Relaxed crystal structures

In(SeO3)(OH) (P-1), relaxed in HSE06:
{"group": "P-1", "cell": {"a": 5.693, "b": 8.105, "c": 8.242, "alpha": 87.96, "beta": 79.59, "gamma": 83.09}, "sites": [["In", "2i", 0.1052, 0.0179, 0.1864], ["In", "2i", 0.3075, 0.6861, 0.4876], ["H", "2i", 0.1545, 0.2345, 0.3901], ["H", "2i", 0.4887, 0.0862, 0.7024], ["Se", "2i", 0.1027, 0.3623, 0.7608], ["Se", "2i", 0.4282, 0.7343, 0.8797], ["O", "2i", 0.0063, 0.2082, 0.3614], ["O", "2i", 0.1442, 0.1601, 0.7103], ["O", "2i", 0.1445, 0.5652, 0.3139], ["O", "2i", 0.1721, 0.8701, 0.9552], ["O", "2i", 0.3286, 0.437, 0.6152], ["O", "2i", 0.3527, 0.8781, 0.3123], ["O", "2i", 0.3577, 0.1784, 0.0539], ["O", "2i", 0.4729, 0.7838, 0.6777]]}

In2Si2O7 (C2/m), relaxed in HSE06:
{"group": "C2/m", "cell": {"a": 6.634, "b": 8.642, "c": 4.715, "beta": 102.94}, "sites": [["In", "4g", 0, 0.3084, 0], ["Si", "4i", 0.2199, 0, 0.4089], ["O", "2c", 0, 0, 0.5], ["O", "4i", 0.39, 0, 0.7163], ["O", "8j", 0.2338, 0.1554, 0.2171]]}

Sr2InTaO6 (I4/m), relaxed in HSE06:
{"group": "I4/m", "cell": {"a": 5.704, "c": 8.23}, "sites": [["Sr", "4d", 0, 0.5, 0.25], ["In", "2a", 0, 0, 0], ["Ta", "2b", 0, 0, 0.5], ["O", "4e", 0, 0, 0.2597], ["O", "8h", 0.2067, 0.3144, 0]]}

InPO4 (Pnma), relaxed in HSE06:
{"group": "Pnma", "cell": {"a": 8.91, "b": 6.945, "c": 4.854}, "sites": [["In", "4a", 0, 0, 0], ["P", "4c", 0.1765, 0.25, 0.4802], ["O", "4c", 0.1198, 0.25, 0.7824], ["O", "4c", 0.3518, 0.25, 0.4627], ["O", "8d", 0.1249, 0.0658, 0.3422]]}
